Relaxed structures: Fm-3m TaC(100) on Fm-3m TaN(100)

5 cells of TaC(100) on 5 of TaN(100), with [03-1] along [01-3]; the film is strained by −1.5% and −1.5% in the plane and +0.6% along its normal. The learned potential PET-MAD placed the film on the substrate, for up to three pairs of terminations. DFT then relaxed up to 6 Å on each side of the interface, with the rest of the substrate held and the rest of the film rigid, and the same atoms of each slab alone.

The interface (30 C, 30 N and 60 Ta atoms), relaxed in r2SCAN+rVV10:
120
Lattice="3.1032 6.2063 0 -6.2063 3.1032 0 0 0 40.32" pbc="T T F"
N -3.381 3.003 7.443
N -0.277 3.003 7.443
N -3.381 6.106 7.443
N -0.277 6.106 7.443
N 2.826 6.106 7.443
Ta -1.831 1.448 7.804
Ta -4.934 4.551 7.804
Ta -1.831 4.551 7.804
Ta 1.272 4.551 7.804
Ta -1.831 7.654 7.804
Ta -3.341 3.025 9.73
Ta -0.238 3.025 9.73
Ta -3.341 6.128 9.73
Ta -0.238 6.128 9.73
Ta 2.865 6.128 9.73
N -1.789 1.476 9.981
N -4.892 4.58 9.981
N -1.789 4.58 9.981
N 1.314 4.58 9.981
N -1.789 7.683 9.981
N -3.404 3.011 11.984
N -0.301 3.011 11.984
N -3.404 6.114 11.984
N -0.301 6.114 11.984
N 2.802 6.114 11.984
Ta -1.844 1.462 12.196
Ta -4.947 4.565 12.196
Ta -1.844 4.565 12.196
Ta 1.259 4.565 12.196
Ta -1.844 7.668 12.196
Ta -6.108 3.113 14.148
Ta -3.027 3.099 14.148
Ta 0.064 3.126 14.198
Ta -3.042 6.221 14.186
Ta 0.07 6.2 14.209
N -1.494 1.551 14.475
N 1.607 4.649 14.524
N -4.608 4.665 14.509
N -1.52 4.661 14.515
N -1.506 7.745 14.53
N -0.033 0.044 16.41
N -3.142 3.017 16.397
N -0.009 3.11 16.504
N -3.104 6.177 16.534
N 0.01 6.168 16.52
Ta -1.615 1.523 16.668
Ta -1.633 4.549 16.727
Ta -4.654 4.552 16.73
Ta 1.62 4.707 16.741
Ta -1.636 7.789 16.757
N -1.518 1.542 18.712
Ta -3.049 3.192 18.712
Ta -3.09 9.185 18.731
N 1.496 4.525 18.799
N -4.708 4.721 18.842
N -1.45 4.748 18.787
N -1.454 7.657 18.868
Ta -3.096 6.172 19.447
Ta 0.009 3.062 19.503
Ta 0.021 6.235 19.5
C -0.338 2.522 21.56
C -4.688 3.123 21.571
C 2.153 4.336 21.638
C -2.234 5.018 21.607
C 0.273 6.827 21.552
Ta -2.544 2.849 21.781
Ta -4.387 5.252 21.849
Ta 2.481 6.498 21.792
Ta -1.892 7.202 21.828
Ta -0.034 4.672 21.925
Ta -0.365 2.494 23.937
C -2.524 2.818 23.928
C 2.453 6.529 23.931
Ta 0.29 6.854 23.935
Ta -4.688 3.122 24.015
Ta 2.137 4.351 23.979
C -0.035 4.675 24.017
Ta -2.206 4.997 23.977
C -4.382 5.294 23.963
C -1.897 7.157 23.954
Ta -0.661 0.331 26.182
C -0.349 2.501 26.185
Ta -2.517 2.81 26.18
C -4.692 3.122 26.205
C 2.137 4.363 26.198
Ta -0.038 4.674 26.178
C -2.211 4.985 26.196
Ta -4.386 5.289 26.183
C 0.275 6.846 26.184
Ta -1.892 7.16 26.185
C -0.658 0.329 28.421
Ta -0.347 2.501 28.421
C -2.52 2.812 28.421
Ta -4.692 3.122 28.421
Ta 2.135 4.363 28.421
C -0.037 4.673 28.421
Ta -2.209 4.984 28.421
C -4.381 5.294 28.421
Ta 0.273 6.846 28.421
C -1.899 7.156 28.421
Ta -0.659 0.33 30.601
Ta -2.521 2.812 30.601
Ta -0.039 4.674 30.601
Ta -4.383 5.295 30.601
Ta -1.9 7.157 30.601
C -0.35 2.502 30.679
C -4.694 3.123 30.679
C 2.132 4.364 30.679
C -2.212 4.985 30.679
C 0.27 6.847 30.679
Ta -0.345 2.506 32.746
Ta -4.689 3.126 32.746
Ta 2.138 4.368 32.746
Ta -2.207 4.988 32.746
Ta 0.276 6.85 32.746
C -0.655 0.332 32.983
C -2.517 2.815 32.983
C -0.034 4.677 32.983
C -4.379 5.297 32.983
C -1.896 7.159 32.983

The strained slab of Fm-3m TaC(100) alone (30 C and 30 Ta atoms), relaxed in r2SCAN+rVV10:
60
Lattice="3.1032 6.2063 0 -6.2063 3.1032 0 0 0 25.6" pbc="T T F"
C -0.578 2.463 7.162
C -4.922 3.083 7.162
C 1.905 4.325 7.162
C -2.439 4.945 7.162
C 0.043 6.807 7.163
Ta -2.75 2.773 7.355
Ta -0.267 4.635 7.355
Ta -4.612 5.256 7.355
Ta 2.215 6.497 7.355
Ta -2.129 7.117 7.355
C -2.75 2.773 9.422
C -0.267 4.635 9.422
C -4.612 5.256 9.422
C 2.215 6.497 9.422
C -2.129 7.118 9.422
Ta -0.577 2.463 9.504
Ta -4.922 3.083 9.504
Ta 1.905 4.325 9.504
Ta -2.44 4.945 9.504
Ta 0.043 6.807 9.504
C -0.578 2.463 11.713
Ta -2.75 2.774 11.653
C -4.922 3.084 11.713
C 1.905 4.325 11.713
Ta -0.268 4.635 11.653
C -2.44 4.946 11.713
Ta -4.612 5.256 11.653
Ta 2.215 6.498 11.653
C 0.043 6.808 11.713
Ta -2.13 7.118 11.653
Ta -0.578 2.463 13.917
C -2.75 2.773 13.917
Ta -4.922 3.084 13.917
Ta 1.905 4.325 13.917
C -0.267 4.635 13.917
Ta -2.439 4.946 13.917
C -4.612 5.256 13.917
C 2.215 6.497 13.917
Ta 0.043 6.807 13.917
C -2.129 7.118 13.917
Ta -2.751 2.774 16.096
Ta -0.269 4.636 16.096
Ta -4.613 5.257 16.096
Ta 2.214 6.498 16.096
Ta -2.131 7.118 16.096
C -0.58 2.464 16.175
C -4.925 3.085 16.175
C 1.902 4.326 16.175
C -2.442 4.947 16.175
C 0.04 6.808 16.175
Ta -0.575 2.467 18.242
Ta -4.919 3.088 18.242
Ta 1.908 4.329 18.242
Ta -2.437 4.95 18.242
Ta 0.046 6.812 18.242
C -2.747 2.776 18.479
C -0.265 4.638 18.479
C -4.609 5.259 18.479
C 2.218 6.5 18.479
C -2.126 7.121 18.479
